Relaxed structures from a DFT study of NMe3 adsorbed on Co(0001), with a full layer of H in fcc hollows

They can include metastable forms and reference structures, such as a clean host or a free molecule. Learned potentials proposed many of the starting structures, and made any amorphous part.

A slab (C3Co64H25N, net moment 115.6 μB), relaxed in r2SCAN+rVV10 with the first 32 atoms held:
93
Lattice="9.8533 0 0 -4.9267 8.5332 0 0 0 28" pbc="T T F"
Co 0 1.422 5
Co 2.463 1.422 5
Co 4.927 1.422 5
Co 7.39 1.422 5
Co -1.232 3.555 5
Co 1.232 3.555 5
Co 3.695 3.555 5
Co 6.158 3.555 5
Co -2.463 5.689 5
Co 0 5.689 5
Co 2.463 5.689 5
Co 4.927 5.689 5
Co -3.695 7.822 5
Co -1.232 7.822 5
Co 1.232 7.822 5
Co 3.695 7.822 5
Co 1.232 0.711 7.001
Co 3.695 0.711 7.001
Co 6.158 0.711 7.001
Co 8.622 0.711 7.001
Co 0 2.844 7.001
Co 2.463 2.844 7.001
Co 4.927 2.844 7.001
Co 7.39 2.844 7.001
Co -1.232 4.978 7.001
Co 1.232 4.978 7.001
Co 3.695 4.978 7.001
Co 6.158 4.978 7.001
Co -2.463 7.111 7.001
Co 0 7.111 7.001
Co 2.463 7.111 7.001
Co 4.927 7.111 7.001
Co 7.364 1.439 9.05
Co -1.259 3.57 9.05
Co 1.206 3.572 9.048
Co -1.255 7.836 9.048
Co 3.668 7.836 9.048
Co -0.019 1.433 9.059
Co 2.432 1.433 9.06
Co 4.901 1.438 9.05
Co 3.67 3.569 9.05
Co 6.132 3.571 9.05
Co -2.49 5.703 9.05
Co -0.026 5.703 9.055
Co 2.438 5.703 9.055
Co 4.902 5.703 9.051
Co -3.72 7.844 9.06
Co 1.207 7.838 9.055
Co 3.684 0.724 11.023
Co 6.133 0.724 11.04
Co 8.582 0.726 11.021
Co -0.034 2.871 11.021
Co 2.445 2.871 11.024
Co 4.901 2.859 11.031
Co 7.364 2.859 11.03
Co -1.256 4.994 11.04
Co 1.208 4.989 11.039
Co 3.669 4.992 11.04
Co 6.133 4.992 11.031
Co -2.48 7.114 11.023
Co -0.027 7.126 11.039
Co 2.441 7.125 11.039
Co 4.894 7.113 11.024
Co 1.205 0.726 11.089
H 3.664 2.139 11.945
H 8.607 2.142 11.944
H 1.208 2.197 11.928
H 6.138 6.424 11.945
H -2.443 8.521 11.931
H 4.859 8.521 11.928
H 4.909 0.013 11.97
H 7.365 0.015 11.967
H 6.136 2.146 11.961
H -0.026 4.281 11.967
H 2.447 4.282 11.971
H 4.904 4.28 11.963
H 7.368 4.279 11.961
H -1.252 6.409 11.97
H 1.209 6.413 11.961
H 3.673 6.406 11.97
N 1.17 0.744 14.142
H 3.252 0.923 14.208
H 8.941 0.926 14.196
H -0.026 2.459 14.196
H 2.368 2.456 14.204
H -2.875 7.383 14.208
H 5.209 7.385 14.202
C -0.028 1.437 14.581
C 2.366 1.434 14.588
C -3.76 7.896 14.588
H -0.096 1.477 15.682
H 2.43 1.474 15.69
H -3.764 7.821 15.689

A slab (C3Co64H25N, net moment 115.6 μB), relaxed in r2SCAN+rVV10 with the first 32 atoms held:
93
Lattice="9.8533 0 0 -4.9267 8.5332 0 0 0 28" pbc="T T F"
Co 0 1.422 5
Co 2.463 1.422 5
Co 4.927 1.422 5
Co 7.39 1.422 5
Co -1.232 3.555 5
Co 1.232 3.555 5
Co 3.695 3.555 5
Co 6.158 3.555 5
Co -2.463 5.689 5
Co 0 5.689 5
Co 2.463 5.689 5
Co 4.927 5.689 5
Co -3.695 7.822 5
Co -1.232 7.822 5
Co 1.232 7.822 5
Co 3.695 7.822 5
Co 1.232 0.711 7.001
Co 3.695 0.711 7.001
Co 6.158 0.711 7.001
Co 8.622 0.711 7.001
Co 0 2.844 7.001
Co 2.463 2.844 7.001
Co 4.927 2.844 7.001
Co 7.39 2.844 7.001
Co -1.232 4.978 7.001
Co 1.232 4.978 7.001
Co 3.695 4.978 7.001
Co 6.158 4.978 7.001
Co -2.463 7.111 7.001
Co 0 7.111 7.001
Co 2.463 7.111 7.001
Co 4.927 7.111 7.001
Co 1.207 3.57 9.046
Co -1.255 7.835 9.046
Co 3.67 7.836 9.046
Co -0.019 1.433 9.057
Co 2.434 1.432 9.057
Co 4.904 1.438 9.052
Co 7.365 1.438 9.052
Co -1.259 3.569 9.052
Co 3.673 3.569 9.052
Co 6.134 3.569 9.052
Co -2.489 5.7 9.052
Co -0.025 5.701 9.054
Co 2.44 5.702 9.054
Co 4.903 5.701 9.053
Co -3.719 7.842 9.058
Co 1.208 7.837 9.055
Co 3.687 0.731 11.024
Co 6.135 0.72 11.036
Co 8.583 0.734 11.026
Co -0.04 2.866 11.026
Co 2.455 2.866 11.025
Co 4.898 2.856 11.039
Co 7.372 2.854 11.038
Co -1.252 4.993 11.036
Co 1.209 4.989 11.037
Co 3.67 4.992 11.037
Co 6.133 4.996 11.039
Co -2.486 7.107 11.024
Co -0.024 7.124 11.036
Co 2.442 7.124 11.037
Co 4.903 7.107 11.026
Co 1.209 0.724 11.068
H 1.209 2.19 11.909
H -2.444 8.522 11.91
H 4.867 8.523 11.91
H 4.907 0.009 11.965
H 7.37 0.011 11.964
H 3.662 2.134 11.975
H 6.137 2.146 11.957
H 8.615 2.138 11.979
H -0.02 4.277 11.964
H 2.444 4.279 11.965
H 4.907 4.277 11.963
H 7.368 4.278 11.957
H -1.25 6.411 11.965
H 1.211 6.411 11.96
H 3.675 6.41 11.966
H 6.14 6.427 11.976
H 3.296 0.496 14.233
H 8.986 0.596 14.243
N 1.219 0.726 14.177
H 0.379 2.64 14.245
H 2.149 2.598 14.237
H -2.551 7.518 14.232
H 4.907 7.575 14.24
C 2.4 0.006 14.618
C 0.007 0.064 14.624
C 1.253 2.107 14.624
H 9.795 0.025 15.726
H 1.26 2.183 15.725
H -2.459 8.497 15.719

A slab (C3Co64H25N, net moment 115.5 μB), relaxed in r2SCAN+rVV10 with the first 32 atoms held:
93
Lattice="9.8533 0 0 -4.9267 8.5332 0 0 0 28" pbc="T T F"
Co 0 1.422 5
Co 2.463 1.422 5
Co 4.927 1.422 5
Co 7.39 1.422 5
Co -1.232 3.555 5
Co 1.232 3.555 5
Co 3.695 3.555 5
Co 6.158 3.555 5
Co -2.463 5.689 5
Co 0 5.689 5
Co 2.463 5.689 5
Co 4.927 5.689 5
Co -3.695 7.822 5
Co -1.232 7.822 5
Co 1.232 7.822 5
Co 3.695 7.822 5
Co 1.232 0.711 7.001
Co 3.695 0.711 7.001
Co 6.158 0.711 7.001
Co 8.622 0.711 7.001
Co 0 2.844 7.001
Co 2.463 2.844 7.001
Co 4.927 2.844 7.001
Co 7.39 2.844 7.001
Co -1.232 4.978 7.001
Co 1.232 4.978 7.001
Co 3.695 4.978 7.001
Co 6.158 4.978 7.001
Co -2.463 7.111 7.001
Co 0 7.111 7.001
Co 2.463 7.111 7.001
Co 4.927 7.111 7.001
Co -0.034 1.437 9.04
Co 2.441 1.433 9.041
Co 1.205 3.577 9.04
Co 3.678 3.576 9.05
Co 4.9 1.436 9.064
Co 7.365 1.435 9.062
Co -1.267 3.575 9.053
Co 6.129 3.571 9.064
Co -2.489 5.702 9.064
Co -0.026 5.704 9.064
Co 2.434 5.704 9.063
Co 4.901 5.706 9.064
Co -3.72 7.827 9.05
Co -1.257 7.839 9.063
Co 1.206 7.837 9.059
Co 3.667 7.838 9.064
Co 1.197 0.744 10.981
Co 6.132 0.726 11.041
Co 2.427 2.843 10.978
Co -0.005 2.856 10.986
Co 7.355 2.863 11.038
Co 3.68 5 11.036
Co -2.487 7.117 11.037
Co -0.025 7.127 11.044
Co 2.438 7.122 11.046
Co 3.658 0.74 11.062
Co 8.617 0.727 11.059
Co 4.893 2.858 11.056
Co -1.254 4.987 11.054
Co 1.199 4.976 11.059
Co 6.134 4.99 11.058
Co 4.902 7.133 11.053
H 2.426 0.031 11.934
H -1.232 2.15 11.935
H 2.433 4.262 11.926
H 4.89 0.019 11.977
H 7.38 0.019 11.971
H -0.004 0.052 11.993
H 3.629 2.142 11.995
H 6.135 2.145 11.976
H 0.002 4.241 11.994
H 4.901 4.277 11.988
H 7.374 4.275 11.991
H -1.253 6.415 11.976
H 1.212 6.397 11.978
H 3.666 6.418 11.979
H 6.137 6.415 11.981
H 1.214 2.153 13.066
N 1.218 2.154 14.137
H 1.351 0.057 14.181
H 2.907 0.906 14.167
H -0.708 1.315 14.175
H -0.664 3.087 14.181
H 2.967 3.317 14.174
H 1.454 4.242 14.166
C 1.898 0.911 14.576
C -0.198 2.188 14.58
C 1.956 3.365 14.573
H 1.915 0.895 15.666
H -0.218 2.186 15.669
H 1.965 3.388 15.663

A slab (C3Co64H25N, net moment 98.6 μB), relaxed in rev-vdW-DF2 with the first 32 atoms held:
93
Lattice="9.8918 0 0 -4.9459 8.5665 0 0 0 28.1092" pbc="T T F"
Co 0 1.428 5.019
Co 2.473 1.428 5.019
Co 4.946 1.428 5.019
Co 7.419 1.428 5.019
Co -1.237 3.569 5.019
Co 1.237 3.569 5.019
Co 3.709 3.569 5.019
Co 6.182 3.569 5.019
Co -2.473 5.711 5.019
Co 0 5.711 5.019
Co 2.473 5.711 5.019
Co 4.946 5.711 5.019
Co -3.709 7.853 5.019
Co -1.237 7.853 5.019
Co 1.237 7.853 5.019
Co 3.709 7.853 5.019
Co 1.237 0.714 7.028
Co 3.709 0.714 7.028
Co 6.182 0.714 7.028
Co 8.656 0.714 7.028
Co 0 2.855 7.028
Co 2.473 2.855 7.028
Co 4.946 2.855 7.028
Co 7.419 2.855 7.028
Co -1.237 4.997 7.028
Co 1.237 4.997 7.028
Co 3.709 4.997 7.028
Co 6.182 4.997 7.028
Co -2.473 7.139 7.028
Co 0 7.139 7.028
Co 2.473 7.139 7.028
Co 4.946 7.139 7.028
Co 4.945 1.429 9.045
Co 7.418 1.429 9.045
Co -1.238 3.57 9.045
Co 1.236 3.571 9.046
Co 3.709 3.57 9.045
Co 6.181 3.57 9.047
Co -2.474 5.711 9.045
Co -0.001 5.711 9.048
Co 2.472 5.711 9.048
Co 4.945 5.711 9.045
Co -1.236 7.853 9.046
Co 1.236 7.853 9.048
Co 3.708 7.853 9.046
Co 0.002 1.426 9.054
Co 2.469 1.427 9.054
Co -3.71 7.857 9.054
Co 3.713 0.712 11.022
Co 6.181 0.716 11.029
Co 8.65 0.713 11.023
Co -0.001 2.861 11.022
Co 2.472 2.862 11.023
Co 4.945 2.856 11.027
Co 7.417 2.857 11.027
Co -1.239 4.997 11.029
Co 1.235 4.998 11.031
Co 3.709 4.997 11.029
Co 6.181 4.998 11.027
Co -2.47 7.136 11.022
Co -0.001 7.139 11.031
Co 2.472 7.139 11.031
Co 4.94 7.136 11.023
Co 1.236 0.714 11.071
H -1.234 2.14 11.94
H 3.698 2.14 11.94
H 1.232 2.182 11.944
H -3.714 6.435 11.94
H -2.444 8.55 11.943
H 4.909 8.55 11.944
H 4.942 0.005 11.952
H 7.414 0.005 11.952
H 6.178 2.145 11.952
H -0.007 4.285 11.952
H 2.472 4.285 11.953
H 4.941 4.286 11.953
H 7.414 4.286 11.952
H -1.243 6.425 11.952
H 1.232 6.427 11.954
H 3.707 6.425 11.953
N 1.268 0.696 14.217
H 3.361 0.875 14.253
H 9.067 0.875 14.254
H 0.067 2.419 14.255
H 2.469 2.419 14.252
H -2.786 7.361 14.253
H 5.323 7.361 14.252
C 0.064 1.391 14.646
C 2.472 1.391 14.645
C -3.677 7.872 14.645
H -0.015 1.436 15.755
H 2.552 1.437 15.753
H -3.677 7.78 15.753

A slab (C3Co64H25N, net moment 100.5 μB), relaxed in vdW-DF2 with the first 32 atoms held:
93
Lattice="10.2031 0 0 -5.1016 8.8362 0 0 0 28.994" pbc="T T F"
Co 0 1.472 5.178
Co 2.55 1.472 5.178
Co 5.102 1.472 5.178
Co 7.652 1.472 5.178
Co -1.276 3.681 5.178
Co 1.276 3.681 5.178
Co 3.826 3.681 5.178
Co 6.377 3.681 5.178
Co -2.55 5.891 5.178
Co 0 5.891 5.178
Co 2.55 5.891 5.178
Co 5.102 5.891 5.178
Co -3.826 8.1 5.178
Co -1.276 8.1 5.178
Co 1.276 8.1 5.178
Co 3.826 8.1 5.178
Co 1.276 0.736 7.25
Co 3.826 0.736 7.25
Co 6.377 0.736 7.25
Co 8.928 0.736 7.25
Co 0 2.945 7.25
Co 2.55 2.945 7.25
Co 5.102 2.945 7.25
Co 7.652 2.945 7.25
Co -1.276 5.155 7.25
Co 1.276 5.155 7.25
Co 3.826 5.155 7.25
Co 6.377 5.155 7.25
Co -2.55 7.363 7.25
Co 0 7.363 7.25
Co 2.55 7.363 7.25
Co 5.102 7.363 7.25
Co 0 1.473 9.337
Co 2.545 1.473 9.337
Co 5.099 1.475 9.331
Co 7.649 1.475 9.33
Co -1.28 3.684 9.33
Co 1.273 3.684 9.33
Co 3.824 3.683 9.331
Co 6.374 3.684 9.332
Co -2.554 5.892 9.331
Co -0.003 5.892 9.333
Co 2.548 5.892 9.333
Co 5.099 5.891 9.331
Co -3.829 8.104 9.337
Co -1.277 8.101 9.331
Co 1.273 8.102 9.334
Co 3.822 8.101 9.33
Co 1.27 0.739 11.412
Co 3.827 0.738 11.372
Co 6.372 0.74 11.38
Co 8.917 0.738 11.37
Co 5.096 2.948 11.379
Co 7.648 2.948 11.378
Co -0.007 2.954 11.37
Co 2.548 2.954 11.372
Co -1.281 5.157 11.38
Co 1.271 5.156 11.381
Co 3.822 5.157 11.38
Co 6.372 5.158 11.379
Co -2.552 7.362 11.372
Co -0.005 7.366 11.381
Co 2.547 7.366 11.381
Co 5.093 7.361 11.372
H 5.093 0.006 12.274
H 7.644 0.006 12.274
H 1.267 2.246 12.255
H 3.811 2.21 12.265
H 6.369 2.215 12.273
H 8.925 2.21 12.262
H -0.01 4.422 12.274
H 2.544 4.423 12.274
H 5.093 4.423 12.273
H 7.643 4.422 12.273
H -1.285 6.631 12.274
H 1.267 6.632 12.273
H 3.819 6.63 12.274
H 6.369 6.639 12.265
H -2.532 8.825 12.257
H 5.065 8.825 12.255
N 1.25 0.75 14.721
H 3.349 0.932 14.769
H 9.355 0.946 14.764
H 0.043 2.478 14.764
H 2.468 2.469 14.767
H -2.972 7.672 14.77
H 5.459 7.678 14.766
C 0.033 1.458 15.155
C 2.47 1.45 15.158
C -3.857 8.181 15.158
H -0.048 1.506 16.255
H 2.548 1.497 16.258
H -3.86 8.089 16.258

A slab (C3Co64H25N, net moment 98.6 μB), relaxed in rev-vdW-DF2 with the first 32 atoms held:
93
Lattice="9.8918 0 0 -4.9459 8.5665 0 0 0 28.1092" pbc="T T F"
Co 0 1.428 5.019
Co 2.473 1.428 5.019
Co 4.946 1.428 5.019
Co 7.419 1.428 5.019
Co -1.237 3.569 5.019
Co 1.237 3.569 5.019
Co 3.709 3.569 5.019
Co 6.182 3.569 5.019
Co -2.473 5.711 5.019
Co 0 5.711 5.019
Co 2.473 5.711 5.019
Co 4.946 5.711 5.019
Co -3.709 7.853 5.019
Co -1.237 7.853 5.019
Co 1.237 7.853 5.019
Co 3.709 7.853 5.019
Co 1.237 0.714 7.028
Co 3.709 0.714 7.028
Co 6.182 0.714 7.028
Co 8.656 0.714 7.028
Co 0 2.855 7.028
Co 2.473 2.855 7.028
Co 4.946 2.855 7.028
Co 7.419 2.855 7.028
Co -1.237 4.997 7.028
Co 1.237 4.997 7.028
Co 3.709 4.997 7.028
Co 6.182 4.997 7.028
Co -2.473 7.139 7.028
Co 0 7.139 7.028
Co 2.473 7.139 7.028
Co 4.946 7.139 7.028
Co -0.004 1.427 9.037
Co 2.475 1.426 9.037
Co -1.243 3.573 9.044
Co 1.236 3.573 9.037
Co 3.713 3.573 9.045
Co -3.711 7.847 9.045
Co 4.946 1.428 9.052
Co 7.418 1.427 9.052
Co 6.179 3.57 9.054
Co -2.473 5.711 9.054
Co -0.002 5.712 9.052
Co 2.471 5.713 9.052
Co 4.946 5.713 9.054
Co -1.236 7.854 9.052
Co 1.235 7.853 9.053
Co 3.707 7.852 9.052
Co 1.232 0.738 10.989
Co 3.698 0.724 11.036
Co 6.181 0.716 11.036
Co 8.668 0.719 11.036
Co 0.018 2.848 10.987
Co 2.452 2.843 10.989
Co 4.942 2.857 11.041
Co 7.413 2.859 11.031
Co -1.238 4.996 11.04
Co 1.232 4.984 11.036
Co 3.71 5 11.032
Co 6.18 4.998 11.043
Co -2.475 7.136 11.032
Co -0.002 7.138 11.037
Co 2.472 7.139 11.038
Co 4.945 7.142 11.041
H 2.455 0.021 11.925
H -1.22 2.146 11.924
H 2.459 4.263 11.927
H 0.015 0.033 11.959
H 4.931 0.008 11.955
H 7.426 0.009 11.957
H 3.671 2.144 11.956
H 6.18 2.143 11.964
H 0.012 4.257 11.955
H 4.937 4.287 11.967
H 7.415 4.283 11.966
H -3.713 6.431 11.966
H -1.241 6.429 11.964
H 1.234 6.415 11.957
H 3.705 6.425 11.965
H 1.229 2.143 13.044
H -0.636 1.148 14.149
N 1.228 2.143 14.134
H 1.528 0.052 14.183
H 3.023 1.027 14.155
H -0.732 2.93 14.185
H 2.89 3.448 14.187
H 1.298 4.255 14.152
C 2.012 0.956 14.574
C -0.192 2.058 14.573
C 1.865 3.415 14.574
H 2.04 0.943 15.672
H -0.218 2.035 15.671
H 1.858 3.447 15.672

A slab (C3Co64H25N, net moment 100.6 μB), relaxed in vdW-DF2 with the first 32 atoms held:
93
Lattice="10.2031 0 0 -5.1016 8.8362 0 0 0 28.994" pbc="T T F"
Co 0 1.472 5.178
Co 2.55 1.472 5.178
Co 5.102 1.472 5.178
Co 7.652 1.472 5.178
Co -1.276 3.681 5.178
Co 1.276 3.681 5.178
Co 3.826 3.681 5.178
Co 6.377 3.681 5.178
Co -2.55 5.891 5.178
Co 0 5.891 5.178
Co 2.55 5.891 5.178
Co 5.102 5.891 5.178
Co -3.826 8.1 5.178
Co -1.276 8.1 5.178
Co 1.276 8.1 5.178
Co 3.826 8.1 5.178
Co 1.276 0.736 7.25
Co 3.826 0.736 7.25
Co 6.377 0.736 7.25
Co 8.928 0.736 7.25
Co 0 2.945 7.25
Co 2.55 2.945 7.25
Co 5.102 2.945 7.25
Co 7.652 2.945 7.25
Co -1.276 5.155 7.25
Co 1.276 5.155 7.25
Co 3.826 5.155 7.25
Co 6.377 5.155 7.25
Co -2.55 7.363 7.25
Co 0 7.363 7.25
Co 2.55 7.363 7.25
Co 5.102 7.363 7.25
Co -0.007 1.471 9.32
Co 2.554 1.471 9.319
Co 5.1 1.473 9.339
Co 7.65 1.473 9.339
Co -1.286 3.688 9.327
Co 1.273 3.688 9.32
Co 3.831 3.688 9.328
Co 6.373 3.683 9.341
Co -2.553 5.892 9.341
Co -0.002 5.893 9.339
Co 2.547 5.894 9.339
Co 5.1 5.893 9.342
Co -3.829 8.092 9.328
Co -1.276 8.102 9.339
Co 1.273 8.101 9.34
Co 3.822 8.101 9.339
Co 1.27 0.769 11.322
Co 0.022 2.934 11.32
Co 2.522 2.931 11.322
Co 3.81 0.748 11.393
Co 6.374 0.74 11.389
Co 8.942 0.745 11.393
Co 5.099 2.947 11.391
Co 7.643 2.95 11.384
Co 1.271 5.138 11.393
Co -1.281 5.158 11.39
Co 3.825 5.159 11.385
Co 6.373 5.157 11.399
Co -2.552 7.361 11.385
Co -0.004 7.363 11.389
Co 2.549 7.365 11.39
Co 5.097 7.367 11.391
H 0.015 0.037 12.278
H 2.526 0.029 12.256
H 5.082 0.01 12.28
H 7.659 0.011 12.281
H -1.254 2.215 12.255
H 3.784 2.216 12.274
H 6.37 2.21 12.292
H 0.008 4.392 12.273
H 2.529 4.391 12.26
H 5.089 4.421 12.292
H 7.648 4.42 12.293
H -1.28 6.632 12.292
H 1.271 6.617 12.281
H 3.818 6.631 12.292
H 6.369 6.636 12.292
H 1.271 2.216 13.52
H 0.729 0.163 14.62
H 2.478 0.469 14.631
H -0.847 2.045 14.626
N 1.27 2.217 14.584
H 3.319 2.775 14.623
H -0.238 3.712 14.62
H 2.18 4.136 14.629
C 1.518 0.791 15.028
C -0.089 2.714 15.026
C 2.38 3.144 15.029
H 1.515 0.768 16.118
H -0.11 2.726 16.116
H 2.399 3.155 16.118
